Relaxed point defects in MgNb4O10 (P1)

Each is one defect in a periodic cell, named by the atoms that it adds and removes. Nearby atoms may have rearranged, and its site needn't be the most stable one. Unless it was free, the lattice is the bulk crystal's, which may come from another functional.

One Mg vacancy (Mg4Nb20O50, charge -2), loosely relaxed in r2SCAN:
74
Lattice="7.4833 1.5726 6.2622 2.5916 -7.1868 -6.2938 7.6394 4.0335 -6.2729" pbc="T T T"
O 9.257 -2.454 -10.333
O 10.963 -0.702 -9.173
Nb 10.065 -2.497 -8.248
O 9.067 -4.052 -8.062
O 9.055 1.546 -8.052
O 8.523 -1.321 -7.965
O 13.551 -1.316 -8.024
O 6.928 -5.151 -6.679
O 5.814 -2.265 -6.567
O 6.925 0.419 -6.632
O 11.964 0.436 -6.631
O 10.883 -2.259 -6.538
Mg 12.696 -1.551 -6.272
Mg 7.61 -1.547 -6.234
O 8.504 -3.077 -5.347
O 13.532 -3.069 -5.325
O 14.07 -0.431 -5.274
O 8.588 2.49 -5.329
O 4.028 -5.971 -5.227
O 9.01 -0.461 -5.231
Nb 2.568 -4.811 -5.043
Nb 7.607 -4.714 -4.955
Nb 7.646 0.946 -4.951
Nb 12.673 0.923 -4.941
Nb 15.257 -1.945 -4.596
Nb 10.072 3.637 -4.586
Nb 5.045 -2.008 -4.522
Nb 10.128 -2.001 -4.521
O 10.976 -3.901 -4.166
O 6.641 -0.957 -4.172
O 11.709 -0.942 -4.179
O 5.987 1.756 -4.151
O 5.95 -3.881 -4.142
O 11.036 1.753 -4.142
O 8.369 -4.745 -2.96
O 13.437 0.868 -2.951
O 9.014 -1.832 -2.854
O 14.083 -1.81 -2.909
O 3.362 0.886 -2.946
O 8.397 0.87 -2.936
O 9.02 3.8 -2.859
O 3.971 -1.818 -2.826
Nb 4.88 -3.706 -2.391
Nb 4.931 1.938 -2.397
Nb 9.982 1.932 -2.39
Nb 15.028 1.916 -2.38
Nb 9.947 -3.74 -2.346
Nb 2.365 -0.896 -1.963
Nb 7.452 -0.937 -2.009
Nb 12.517 -0.942 -2.02
Nb 12.521 4.691 -1.97
O 6.443 -2.468 -1.793
O 11.504 -2.48 -1.837
O 10.977 0.254 -1.753
O 11.491 3.135 -1.782
O 5.927 0.28 -1.747
O 9.283 -3.467 -0.448
O 9.369 2.007 -0.376
O 3.247 -0.651 -0.296
O 8.253 -0.658 -0.304
O 13.203 4.928 -0.271
Mg 5.042 0.034 -0.006
Mg 10.077 0.001 -0.011
O 5.917 -1.485 0.902
O 10.932 -1.525 0.933
O 6.405 1.137 1.028
O 11.431 1.12 1.021
Nb 10.057 2.497 1.329
Nb 7.54 -0.437 1.743
O 8.398 -2.305 2.111
O 4.058 0.626 2.076
O 9.097 0.629 2.104
O 6.431 -0.264 3.422
O 8.411 1.878 4.505

One Nb vacancy (Mg5Nb19O50, charge +1), loosely relaxed in r2SCAN:
74
Lattice="7.4833 1.5726 6.2622 2.5916 -7.1868 -6.2938 7.6394 4.0335 -6.2729" pbc="T T T"
O 9.199 -2.549 -10.37
O 11.006 -0.728 -9.197
Nb 9.954 -2.542 -8.298
O 13.593 -1.301 -8.069
O 9.026 1.572 -8.059
O 9.004 -4.1 -8.012
O 8.487 -1.296 -7.946
O 5.894 -2.33 -6.83
O 12.037 0.415 -6.708
O 6.899 -5.226 -6.614
O 10.807 -2.228 -6.577
O 6.889 0.482 -6.607
Mg 12.622 -1.522 -6.387
Mg 7.685 3.998 -6.233
Mg 7.398 -1.502 -6.054
O 8.449 -3.032 -5.364
O 13.493 -2.988 -5.428
O 9.043 -0.385 -5.285
O 14.081 -0.381 -5.332
O 3.946 -6.102 -5.224
O 8.48 2.487 -5.241
Nb 12.549 1.005 -4.973
Nb 2.623 -4.647 -4.862
Nb 7.706 -4.652 -4.804
Nb 15.088 -1.826 -4.754
Nb 7.347 0.971 -4.816
Nb 10.08 -1.807 -4.72
Nb 10.081 3.621 -4.499
O 11.728 -0.922 -4.271
O 5.98 -3.919 -4.117
O 10.849 -3.678 -4.095
O 6.88 -0.795 -4.074
O 10.953 1.709 -4.113
O 5.791 1.901 -4.054
O 13.453 0.844 -3.059
O 14.147 -2.013 -2.995
O 8.421 -4.733 -2.948
O 9.154 -1.934 -2.911
O 3.302 0.861 -2.85
O 8.361 0.94 -2.932
O 9.008 3.793 -2.793
O 4.017 -1.999 -2.731
Nb 5.006 -3.661 -2.536
Nb 9.913 1.895 -2.299
Nb 15.005 1.916 -2.335
Nb 10.11 -3.741 -2.243
Nb 7.476 -0.954 -2.118
Nb 12.516 -0.91 -2.114
Nb 4.856 1.855 -2.141
Nb 2.535 -1.014 -2.042
Nb 12.514 4.628 -2.049
O 6.537 -2.501 -1.813
O 11.568 -2.529 -1.792
O 11.525 3.115 -1.807
O 5.871 0.245 -1.699
O 10.982 0.251 -1.75
O 9.406 -3.686 -0.382
O 8.305 -0.625 -0.354
O 9.323 2.057 -0.362
O 3.181 -0.703 -0.271
O 13.328 4.919 -0.276
Mg 4.988 0.022 0.103
Mg 10.277 0.015 0.076
O 10.926 -1.575 0.91
O 5.917 -1.496 0.895
O 6.425 1.154 1.01
O 11.476 1.376 0.983
Nb 10.132 2.501 1.329
Nb 7.585 -0.393 1.648
O 8.384 -2.276 2.112
O 4.086 0.596 2.105
O 9.129 0.659 2.12
O 6.427 -0.266 3.326
O 8.351 1.792 4.535

One Nb vacancy (Mg5Nb19O50, charge +3), loosely relaxed in r2SCAN:
74
Lattice="7.4833 1.5726 6.2622 2.5916 -7.1868 -6.2938 7.6394 4.0335 -6.2729" pbc="T T T"
O 9.149 -2.549 -10.571
O 10.757 -0.932 -9.319
Nb 10.103 -2.429 -8.323
O 13.64 -1.495 -8.256
O 9.127 -4.083 -8.119
O 9.098 1.449 -7.99
O 8.441 -1.385 -7.944
Mg 12.565 -1.083 -6.786
O 7.011 -5.201 -6.68
O 5.787 -2.232 -6.593
O 10.879 -2.15 -6.629
O 6.93 0.421 -6.597
O 11.715 0.62 -6.43
Mg 7.573 -1.555 -6.117
O 13.469 -3.049 -5.501
O 8.556 -3.099 -5.388
O 13.953 -0.386 -5.379
O 3.963 -6 -5.261
O 8.455 2.583 -5.327
O 8.972 -0.413 -5.178
Nb 12.432 1.06 -4.857
Nb 7.543 -4.569 -4.841
Nb 15.003 -1.81 -4.837
Nb 7.666 0.983 -4.741
Nb 10.061 3.828 -4.658
Nb 10.199 -1.949 -4.584
O 5.977 -3.705 -4.351
Nb 5.002 -1.955 -4.342
O 11.029 -3.858 -4.215
O 6.644 -0.931 -4.109
O 11.677 -0.866 -4.076
O 5.877 1.85 -4.121
O 10.86 1.944 -4.045
O 8.469 -4.804 -3.058
O 14.159 -1.989 -2.982
O 9.032 -1.927 -2.92
O 13.445 0.789 -2.902
O 3.396 0.881 -2.932
O 8.423 0.958 -2.913
O 9.16 3.651 -2.859
O 4.048 -1.807 -2.773
Nb 10.056 -3.695 -2.359
Nb 14.932 1.831 -2.162
Nb 5.115 1.888 -2.222
Nb 10.024 1.875 -2.122
Nb 12.488 4.653 -2.105
Nb 7.452 -1.138 -2.003
Nb 2.381 -1.047 -1.994
Nb 12.601 -0.98 -2.032
O 11.583 -2.526 -1.802
O 11.632 3.006 -1.804
O 6.529 -2.578 -1.733
O 5.933 0.217 -1.728
O 10.967 0.204 -1.735
O 9.416 -3.593 -0.386
O 9.448 1.92 -0.307
O 13.271 4.945 -0.336
O 8.314 -0.745 -0.236
O 3.145 -0.63 -0.245
Mg 10.01 -5.544 -0.02
Mg 4.988 0.01 0.023
Mg 10.14 -0.022 0.055
O 5.87 -1.478 0.95
O 6.49 1.138 0.937
O 10.93 -1.52 1.025
O 11.515 1.069 1.05
Nb 9.882 -3.017 1.432
Nb 7.51 -0.263 1.547
Nb 10.182 2.578 1.515
O 4.138 0.61 1.998
O 8.277 -2.193 2.216
O 9.128 0.604 2.161
O 6.598 -0.452 3.348
O 8.376 1.781 4.53

One Nb vacancy (Mg5Nb19O50, charge -1), loosely relaxed in r2SCAN:
74
Lattice="7.4833 1.5726 6.2622 2.5916 -7.1868 -6.2938 7.6394 4.0335 -6.2729" pbc="T T T"
O 9.235 -2.566 -10.396
O 11 -0.715 -9.191
Nb 10.002 -2.54 -8.284
O 9.042 -4.099 -8.072
O 13.566 -1.294 -8.061
O 9.04 1.581 -8.082
O 8.507 -1.323 -7.958
O 5.826 -2.295 -6.702
O 12.028 0.41 -6.698
O 6.921 -5.172 -6.629
O 10.862 -2.249 -6.565
O 6.927 0.458 -6.638
Mg 12.684 -1.523 -6.344
Mg 7.632 4.012 -6.177
Mg 7.453 -1.539 -6.126
O 8.477 -3.051 -5.388
O 13.49 -3.006 -5.358
O 3.96 -6.081 -5.253
O 9.085 -0.42 -5.339
O 14.046 -0.415 -5.262
O 8.515 2.498 -5.276
Nb 12.656 0.942 -4.977
Nb 7.644 -4.67 -4.924
Nb 7.469 0.908 -4.875
Nb 2.654 -4.658 -4.838
Nb 10.104 -1.845 -4.679
Nb 15.11 -1.976 -4.55
Nb 10.119 3.607 -4.525
O 11.691 -0.908 -4.211
O 5.972 -3.904 -4.099
O 10.849 -3.696 -4.074
O 6.931 -0.829 -4.096
O 5.867 1.744 -4.139
O 11.015 1.731 -4.131
O 8.413 0.929 -2.951
O 13.436 0.89 -2.985
O 8.398 -4.739 -2.94
O 9.15 -1.948 -2.927
O 14.033 -1.841 -2.875
O 3.28 0.871 -2.877
O 9.027 3.809 -2.829
O 4.01 -1.988 -2.731
Nb 5.032 -3.63 -2.507
Nb 15.001 1.901 -2.377
Nb 4.856 1.915 -2.343
Nb 9.963 1.93 -2.335
Nb 10.013 -3.769 -2.216
Nb 2.519 -0.991 -2.051
Nb 7.432 -0.897 -2.115
Nb 12.468 -0.94 -1.999
Nb 12.533 4.685 -2.013
O 6.544 -2.504 -1.804
O 11.512 3.161 -1.783
O 11.486 -2.53 -1.737
O 5.899 0.236 -1.722
O 10.954 0.288 -1.723
O 9.371 -3.681 -0.369
O 8.311 -0.628 -0.374
O 9.27 2.086 -0.392
O 3.2 -0.684 -0.297
O 13.298 4.928 -0.288
Mg 5.006 0.06 0.027
Mg 10.205 0.013 0.071
O 10.899 -1.563 0.902
O 5.914 -1.473 0.873
O 6.43 1.162 1.019
O 11.409 1.365 0.974
Nb 10.056 2.492 1.297
Nb 7.544 -0.417 1.675
O 8.384 -2.296 2.081
O 4.081 0.618 2.088
O 9.1 0.656 2.11
O 6.428 -0.258 3.362
O 8.326 1.79 4.566

One Nb vacancy (Mg5Nb19O50, charge -3), loosely relaxed in r2SCAN:
74
Lattice="7.4833 1.5726 6.2622 2.5916 -7.1868 -6.2938 7.6394 4.0335 -6.2729" pbc="T T T"
O 9.237 -2.552 -10.4
O 10.98 -0.725 -9.185
Nb 10.024 -2.488 -8.255
O 9.03 1.586 -8.061
O 9.03 -4.05 -8.045
O 8.494 -1.303 -7.953
O 13.541 -1.301 -8.038
O 5.895 -2.324 -6.722
O 11.991 0.4 -6.695
O 6.893 -5.16 -6.634
O 10.844 -2.257 -6.562
O 6.912 0.455 -6.634
Mg 2.613 -7.165 -6.281
Mg 12.648 -1.525 -6.31
Mg 7.514 -1.544 -6.143
O 13.542 -3.018 -5.412
O 8.476 -3.05 -5.315
O 9.04 -0.431 -5.283
O 14.053 -0.414 -5.275
O 8.511 2.537 -5.307
O 3.973 -6.068 -5.238
Nb 12.66 0.92 -4.98
Nb 2.597 -4.668 -4.938
Nb 7.578 -4.672 -4.925
Nb 7.603 0.851 -4.896
Nb 15.159 -1.998 -4.57
Nb 10.125 -1.999 -4.514
Nb 10.095 3.602 -4.514
O 10.965 -3.868 -4.16
O 11.707 -0.936 -4.218
O 5.939 -3.905 -4.08
O 5.934 1.74 -4.134
O 11.012 1.724 -4.143
O 6.862 -0.827 -4.03
O 13.433 0.889 -2.987
O 8.372 -4.73 -2.948
O 14.053 -1.845 -2.915
O 3.335 0.866 -2.902
O 8.413 0.966 -2.924
O 9.093 -1.792 -2.785
O 9.031 3.809 -2.807
O 3.973 -1.989 -2.743
Nb 4.941 -3.613 -2.5
Nb 9.984 -3.681 -2.375
Nb 4.913 1.928 -2.369
Nb 14.995 1.932 -2.376
Nb 9.969 1.923 -2.343
Nb 7.374 -0.942 -2.12
Nb 2.462 -0.934 -2.028
Nb 12.501 -0.932 -2.009
Nb 12.508 4.709 -2.005
O 6.472 -2.53 -1.756
O 11.515 -2.52 -1.809
O 11.533 3.154 -1.794
O 5.902 0.291 -1.674
O 10.977 0.282 -1.721
O 9.362 -3.678 -0.364
O 9.305 2.062 -0.397
O 3.21 -0.674 -0.29
O 8.262 -0.62 -0.338
O 13.328 4.934 -0.305
Mg 5.001 0.064 0.038
Mg 10.171 -0.003 0.054
O 10.896 -1.573 0.867
O 5.89 -1.476 0.892
O 6.4 1.175 1.033
O 11.436 1.282 0.963
Nb 10.13 2.478 1.273
Nb 7.547 -0.398 1.676
O 8.384 -2.284 2.108
O 4.067 0.623 2.093
O 9.12 0.625 2.095
O 6.415 -0.241 3.368
O 8.37 1.805 4.52

One Nb vacancy (Mg5Nb19O50, charge -5), loosely relaxed in r2SCAN:
74
Lattice="7.4833 1.5726 6.2622 2.5916 -7.1868 -6.2938 7.6394 4.0335 -6.2729" pbc="T T T"
Mg 10.166 -3.084 -12.458
O 9.162 -2.616 -10.543
O 10.719 -0.87 -9.252
Nb 9.98 -2.487 -8.293
O 13.618 -1.354 -8.208
O 9.028 -4.084 -8.105
O 9.094 1.469 -8.085
O 8.398 -1.373 -7.976
O 6.926 -5.153 -6.693
O 10.816 -2.229 -6.587
Mg 12.592 -1.319 -6.639
O 6.976 0.47 -6.645
O 5.79 -2.188 -6.5
O 11.725 0.459 -6.49
Mg 7.597 -1.528 -6.187
O 13.414 -2.912 -5.702
O 8.536 -3.08 -5.374
O 8.57 2.572 -5.386
O 13.937 -0.413 -5.29
O 3.979 -6.059 -5.244
O 9.05 -0.457 -5.229
Nb 7.591 -4.685 -4.992
Nb 12.594 0.928 -4.987
Nb 7.69 0.941 -4.922
Nb 2.622 -4.7 -4.804
Nb 14.982 -2.108 -4.639
Nb 10.183 -2.008 -4.539
Nb 10.135 3.612 -4.466
O 5.996 -3.734 -4.302
Nb 5.086 -2.045 -4.333
O 6.705 -0.956 -4.2
O 6.076 1.738 -4.194
O 11.134 -3.84 -4.109
O 10.974 1.745 -4.08
O 11.647 -0.908 -4.031
O 8.462 -4.74 -3.011
O 8.443 0.918 -2.957
O 9.05 -1.884 -2.866
O 13.996 -1.81 -2.875
O 13.379 0.871 -2.891
O 4.028 -1.835 -2.811
O 3.254 0.769 -2.789
O 9.005 3.765 -2.798
Nb 4.898 1.944 -2.506
Nb 14.956 1.903 -2.406
Nb 10.005 -3.712 -2.341
Nb 9.976 1.945 -2.27
Nb 7.455 -0.972 -1.996
Nb 12.477 4.748 -2.014
Nb 2.425 -0.991 -1.945
Nb 12.483 -0.912 -1.94
O 11.588 3.101 -1.876
O 6.509 -2.44 -1.801
O 5.928 0.268 -1.821
O 11.552 -2.508 -1.722
O 10.932 0.23 -1.639
O 9.42 -3.606 -0.373
O 3.242 -0.689 -0.261
O 8.302 -0.639 -0.292
O 9.539 2.057 -0.28
O 13.321 4.911 -0.323
Mg 5.05 0.053 -0.074
Mg 10.077 0.125 0.152
O 5.881 -1.456 0.888
O 10.953 -1.454 1.005
O 6.423 1.139 0.981
O 11.587 1.138 1.129
Nb 10.296 2.637 1.492
Nb 7.532 -0.42 1.71
O 4.082 0.658 2.032
O 8.316 -2.329 2.06
O 9.129 0.602 2.089
O 6.456 -0.262 3.389
O 8.338 1.741 4.589

One O vacancy (Mg5Nb20O49, charge +2), loosely relaxed in r2SCAN:
74
Lattice="7.4833 1.5726 6.2622 2.5916 -7.1868 -6.2938 7.6394 4.0335 -6.2729" pbc="T T T"
O 9.24 -2.531 -10.422
O 10.882 -0.767 -9.218
Nb 10.016 -2.596 -8.25
O 9.062 1.52 -8.08
O 9.06 -4.156 -8.048
O 8.503 -1.363 -8.034
O 13.574 -1.268 -8.025
O 6.9 -5.194 -6.653
O 6.868 0.416 -6.677
O 12.064 0.499 -6.725
O 10.836 -2.243 -6.566
O 5.788 -2.248 -6.534
Mg 7.622 -1.573 -6.298
Mg 12.664 -1.565 -6.282
O 8.505 -3.071 -5.373
O 13.55 -3.082 -5.369
O 8.511 2.543 -5.365
O 3.918 -6.029 -5.257
O 14.038 -0.465 -5.243
O 8.95 -0.415 -5.222
Nb 7.612 -4.703 -4.973
Nb 7.576 0.945 -5.03
Nb 12.685 0.91 -4.955
Nb 5.083 -1.963 -4.501
Nb 10.086 -1.972 -4.541
Nb 15.157 -2.003 -4.529
Nb 10.123 3.649 -4.544
O 10.989 -3.856 -4.181
O 11.661 -0.926 -4.208
O 11.032 1.78 -4.155
O 5.957 1.72 -4.13
O 6.044 -3.796 -4.014
O 6.673 -0.937 -4.046
O 8.402 -4.77 -2.957
O 13.407 0.86 -2.96
O 3.346 0.828 -2.937
O 8.422 1.025 -2.932
O 8.873 -1.944 -2.806
O 14.05 -1.868 -2.84
O 9.041 3.782 -2.832
O 4.125 -1.816 -2.728
Nb 4.725 -3.813 -2.457
Nb 9.983 -3.688 -2.404
Nb 4.896 1.871 -2.367
Nb 15.003 1.89 -2.406
Nb 10.197 2.068 -2.308
Nb 7.683 -0.484 -2.136
Nb 2.425 -0.955 -1.989
Nb 12.497 -0.93 -1.994
Nb 12.576 4.799 -1.991
O 11.461 -2.459 -1.781
O 10.939 0.242 -1.771
O 5.904 0.115 -1.722
O 11.599 3.176 -1.704
O 9.296 -3.621 -0.425
O 9.391 2.006 -0.359
O 3.198 -0.675 -0.284
O 8.265 -0.612 -0.349
O 13.322 4.963 -0.278
Mg 10.097 -5.596 -0.052
Mg 5.023 -0.008 0.013
Mg 10.106 0.013 0.014
O 5.957 -1.516 0.873
O 10.943 -1.518 0.989
O 6.398 1.13 1.028
O 11.47 1.113 1.035
Nb 9.986 -3.138 1.249
Nb 10.059 2.491 1.339
Nb 7.526 -0.402 1.733
O 8.365 -2.318 2.094
O 9.127 0.604 2.099
O 4.041 0.663 2.109
O 6.43 -0.25 3.413
O 8.404 1.83 4.515

One O vacancy (Mg5Nb20O49, charge +4), loosely relaxed in r2SCAN:
74
Lattice="7.4833 1.5726 6.2622 2.5916 -7.1868 -6.2938 7.6394 4.0335 -6.2729" pbc="T T T"
O 9.285 -2.591 -10.405
O 10.989 -0.754 -9.201
Nb 10.024 -2.598 -8.281
O 9.072 -4.15 -8.069
O 13.55 -1.462 -8.003
O 8.569 -1.351 -8.009
O 9.035 1.541 -7.999
O 6.878 -5.224 -6.655
O 6.877 0.406 -6.657
O 11.964 0.389 -6.618
O 10.841 -2.263 -6.527
O 5.786 -2.225 -6.528
Mg 7.602 -1.575 -6.297
Mg 12.692 -1.618 -6.275
Mg 7.629 4.004 -6.136
O 8.5 -3.077 -5.393
O 13.543 -3.128 -5.328
O 8.991 -0.441 -5.266
O 3.978 -6.095 -5.205
O 14.026 -0.483 -5.219
O 8.501 2.48 -5.205
Nb 7.598 -4.676 -5.013
Nb 7.455 0.927 -4.964
Nb 12.647 0.903 -4.93
Nb 2.618 -4.687 -4.823
Nb 10.093 -1.855 -4.693
Nb 5.075 -2.007 -4.488
Nb 15.126 -1.986 -4.526
Nb 10.148 3.642 -4.469
O 6.679 -0.982 -4.161
O 5.965 -3.894 -4.128
O 11.657 -0.929 -4.133
O 5.883 1.685 -4.113
O 10.931 -3.715 -4.043
O 11.081 1.799 -3.969
O 8.321 0.74 -2.965
O 8.437 -4.633 -2.9
O 9.151 -1.977 -2.882
O 3.285 0.844 -2.879
O 13.456 0.811 -2.927
O 3.981 -1.878 -2.789
O 14.074 -1.846 -2.821
O 13.94 3.638 -2.793
O 9.168 3.77 -2.691
Nb 9.763 1.771 -2.416
Nb 15.031 1.894 -2.381
Nb 4.939 -3.748 -2.345
Nb 4.878 1.849 -2.343
Nb 10.209 -3.634 -2.147
Nb 7.459 -1.024 -1.989
Nb 12.559 -0.827 -1.986
Nb 2.442 -0.988 -1.938
O 6.501 -2.584 -1.767
O 5.937 0.174 -1.754
O 11.585 -2.465 -1.666
O 10.979 0.31 -1.719
O 9.431 2.057 -0.401
O 9.412 -3.655 -0.34
O 8.257 -0.693 -0.299
O 13.28 4.955 -0.296
O 3.192 -0.697 -0.218
Mg 5.046 -0.023 -0.01
Mg 10.073 0.006 0.016
O 5.917 -1.526 0.921
O 10.948 -1.508 0.944
O 6.361 1.131 1.083
O 11.403 1.128 1.105
Nb 10.02 2.46 1.383
Nb 7.486 -0.425 1.753
O 8.401 -2.307 2.101
O 9.03 0.663 2.148
O 4.08 0.622 2.277
Nb 5.092 1.037 4.169
O 8.321 1.796 4.597

One O vacancy (Mg5Nb20O49, charge -2), loosely relaxed in r2SCAN:
74
Lattice="7.4833 1.5726 6.2622 2.5916 -7.1868 -6.2938 7.6394 4.0335 -6.2729" pbc="T T T"
Mg 10.261 -3.121 -12.436
O 9.223 -2.562 -10.456
O 10.927 -0.686 -9.17
Nb 9.966 -2.559 -8.293
O 13.559 -1.255 -8.07
O 9.075 1.513 -8.056
O 8.986 -4.083 -7.999
O 8.454 -1.334 -8.017
O 6.847 -5.23 -6.682
O 6.946 0.454 -6.652
O 11.933 0.453 -6.655
O 10.79 -2.237 -6.576
O 5.834 -2.263 -6.538
Mg 12.603 -1.497 -6.372
Mg 7.635 -1.547 -6.239
O 13.588 -3.018 -5.747
O 8.477 -3.087 -5.29
O 8.622 2.562 -5.32
O 9.039 -0.452 -5.246
O 13.982 -0.437 -5.238
O 4.023 -6.051 -5.12
Nb 7.52 -4.744 -5.014
Nb 7.699 0.946 -4.959
Nb 2.598 -4.719 -4.896
Nb 12.638 0.919 -4.929
Nb 15.052 -2.114 -4.605
Nb 10.13 -2.026 -4.553
Nb 5.099 -1.989 -4.517
Nb 10.248 3.603 -4.328
O 6.703 -0.973 -4.193
O 10.939 1.62 -4.161
O 6.093 1.73 -4.162
O 5.896 -3.914 -4.148
O 11.106 -3.845 -4.143
O 11.681 -0.956 -4.132
O 8.408 -4.73 -2.934
O 13.997 -1.825 -2.89
O 8.394 0.845 -2.926
O 13.388 0.898 -2.925
O 9.047 -1.862 -2.849
O 3.972 -1.811 -2.828
O 3.257 0.761 -2.797
O 8.95 3.769 -2.78
Nb 4.888 1.923 -2.505
O 11.415 3.398 -2.497
Nb 4.874 -3.677 -2.381
Nb 10.032 -3.702 -2.372
Nb 15 1.925 -2.387
Nb 9.903 1.882 -2.323
Nb 7.472 -0.953 -2.009
Nb 12.498 -0.919 -1.988
Nb 12.578 4.849 -2.047
Nb 2.44 -0.947 -1.868
O 6.453 -2.488 -1.796
O 5.944 0.242 -1.833
O 11.51 -2.482 -1.74
O 10.974 0.28 -1.682
O 9.427 -3.608 -0.355
O 9.557 2.104 -0.357
O 8.264 -0.642 -0.31
O 13.372 4.938 -0.318
O 3.258 -0.721 -0.179
Mg 5.069 0.004 -0.113
Mg 10.055 0.13 0.098
O 5.89 -1.489 0.914
O 10.932 -1.47 0.949
O 6.308 1.087 1.04
O 11.535 1.173 1.069
Nb 10.287 2.61 1.484
Nb 7.547 -0.402 1.736
O 9.105 0.639 2.046
O 8.381 -2.309 2.099
O 6.447 -0.234 3.41
O 8.366 1.789 4.602

One O vacancy (Mg5Nb20O49, charge +5, atomic moments summing to 0.9 μB), loosely relaxed in r2SCAN:
74
Lattice="7.4833 1.5726 6.2622 2.5916 -7.1868 -6.2938 7.6394 4.0335 -6.2729" pbc="T T T"
Mg 10.203 -3.164 -12.456
O 9.309 -2.587 -10.456
O 10.987 -0.794 -9.241
Nb 10.063 -2.542 -8.292
O 9.116 -4.114 -8.099
O 13.514 -1.48 -8.019
O 8.553 -1.376 -8.035
O 9.035 1.511 -8.011
O 6.9 -5.219 -6.678
O 10.846 -2.258 -6.568
O 15.852 -2.197 -6.601
O 6.891 0.413 -6.641
O 11.941 0.404 -6.606
O 5.811 -2.239 -6.519
Mg 7.64 -1.571 -6.288
Mg 12.676 -1.593 -6.272
O 8.52 -3.081 -5.383
O 13.56 -3.109 -5.361
O 8.528 2.505 -5.254
O 4.014 -6.072 -5.217
O 8.999 -0.443 -5.249
O 14 -0.444 -5.199
Nb 7.59 -4.667 -5.028
Nb 7.547 0.923 -4.963
Nb 2.494 -4.646 -4.852
Nb 12.604 0.893 -4.904
Nb 10.097 -1.914 -4.616
Nb 10.16 3.762 -4.62
Nb 5.103 -2 -4.485
Nb 15.144 -1.975 -4.542
O 5.966 -3.888 -4.123
O 10.985 -3.792 -4.107
O 6.677 -0.974 -4.133
O 11.644 -0.91 -4.107
O 5.937 1.715 -4.137
O 10.972 1.921 -3.884
O 8.43 -4.634 -2.908
O 9.084 -1.936 -2.861
O 8.331 0.749 -2.905
O 13.394 0.823 -2.902
O 3.327 0.859 -2.901
O 3.971 -1.879 -2.804
O 14.097 -1.831 -2.83
O 9.24 3.6 -2.796
O 13.895 3.635 -2.777
Nb 4.916 -3.747 -2.351
Nb 4.954 1.865 -2.354
Nb 14.969 1.884 -2.356
Nb 9.778 1.707 -2.281
Nb 10.206 -3.634 -2.221
Nb 7.453 -1.061 -1.964
Nb 2.404 -1.02 -1.963
Nb 12.595 -0.88 -1.972
O 5.947 0.186 -1.771
O 6.465 -2.601 -1.737
O 11.585 -2.471 -1.678
O 10.948 0.268 -1.679
O 9.425 2.003 -0.385
O 9.426 -3.644 -0.333
O 8.223 -0.705 -0.255
O 3.224 -0.702 -0.203
Mg 5.084 -0.026 -0.038
Mg 10.049 -0.028 0.094
O 5.868 -1.53 0.971
O 10.946 -1.536 0.968
O 6.368 1.134 1.085
O 11.411 1.109 1.088
Nb 10.096 2.486 1.443
Nb 7.461 -0.399 1.774
O 8.337 -2.316 2.127
O 9.052 0.628 2.164
O 4.072 0.676 2.212
Nb 5.065 1.048 4.174
O 8.35 1.782 4.592

One interstitial Mg atom (Mg6Nb20O50, charge +2), loosely relaxed in r2SCAN:
76
Lattice="7.4833 1.5726 6.2622 2.5916 -7.1868 -6.2938 7.6394 4.0335 -6.2729" pbc="T T T"
O 9.253 -2.508 -10.444
O 10.985 -0.663 -9.199
Nb 10.036 -2.547 -8.26
O 9.022 -4.076 -8.059
O 8.516 -1.321 -8.046
O 13.554 -1.292 -8.023
O 6.911 0.442 -6.678
O 6.907 -5.189 -6.636
O 5.799 -2.226 -6.565
O 10.848 -2.249 -6.571
O 11.933 0.477 -6.643
Mg 7.633 -1.567 -6.311
Mg 12.653 -1.527 -6.283
O 8.497 -3.08 -5.372
O 13.532 -3.035 -5.363
O 8.484 2.553 -5.364
O 3.974 -6.04 -5.299
O 14.059 -0.365 -5.32
O 8.971 -0.435 -5.246
Nb 7.596 0.927 -4.982
Nb 7.597 -4.704 -4.944
Nb 12.463 0.916 -4.883
Nb 2.71 -4.696 -4.815
Nb 10.089 -2.011 -4.552
Nb 5.077 -1.945 -4.553
Nb 15.154 -1.991 -4.53
Nb 10.113 3.621 -4.544
O 10.985 -3.875 -4.152
O 11.692 -0.951 -4.192
O 5.943 -3.849 -4.15
O 6.648 -0.93 -4.139
O 10.872 1.699 -4.095
O 5.936 1.752 -4.135
O 13.367 0.874 -2.969
O 8.366 -4.74 -2.943
O 8.998 -1.815 -2.88
O 14.028 -1.81 -2.865
O 3.312 0.871 -2.931
O 8.337 0.895 -2.928
O 8.995 3.798 -2.869
O 4.003 -1.807 -2.848
Nb 9.957 -3.696 -2.384
Nb 4.983 -3.625 -2.36
Nb 4.878 1.921 -2.361
Nb 14.972 1.871 -2.414
Nb 9.92 1.947 -2.307
Nb 7.471 -0.814 -2.073
Nb 2.399 -0.936 -1.988
Nb 12.458 -0.929 -1.991
Nb 12.48 4.673 -1.976
O 1.406 -2.501 -1.901
O 11.452 -2.472 -1.775
O 5.888 0.239 -1.753
O 11.457 3.133 -1.769
O 6.564 -2.512 -1.677
O 10.916 0.264 -1.728
O 9.294 -3.598 -0.325
O 8.213 -0.753 -0.3
O 3.211 -0.705 -0.275
O 9.31 1.995 -0.336
O 13.269 4.943 -0.275
Mg 10.026 -5.562 -0.016
Mg 5.037 -0.025 0.002
Mg 10.028 0.024 0.022
Mg 7.475 -2.947 0.081
O 5.945 -1.602 0.897
O 10.938 -1.485 0.917
O 6.368 1.082 1.049
O 11.437 1.154 1.015
Nb 10.069 2.519 1.339
Nb 7.524 -0.364 1.794
O 8.315 -2.34 1.955
O 4.03 0.624 2.123
O 9.118 0.636 2.09
O 6.391 -0.266 3.437
O 8.352 1.824 4.536
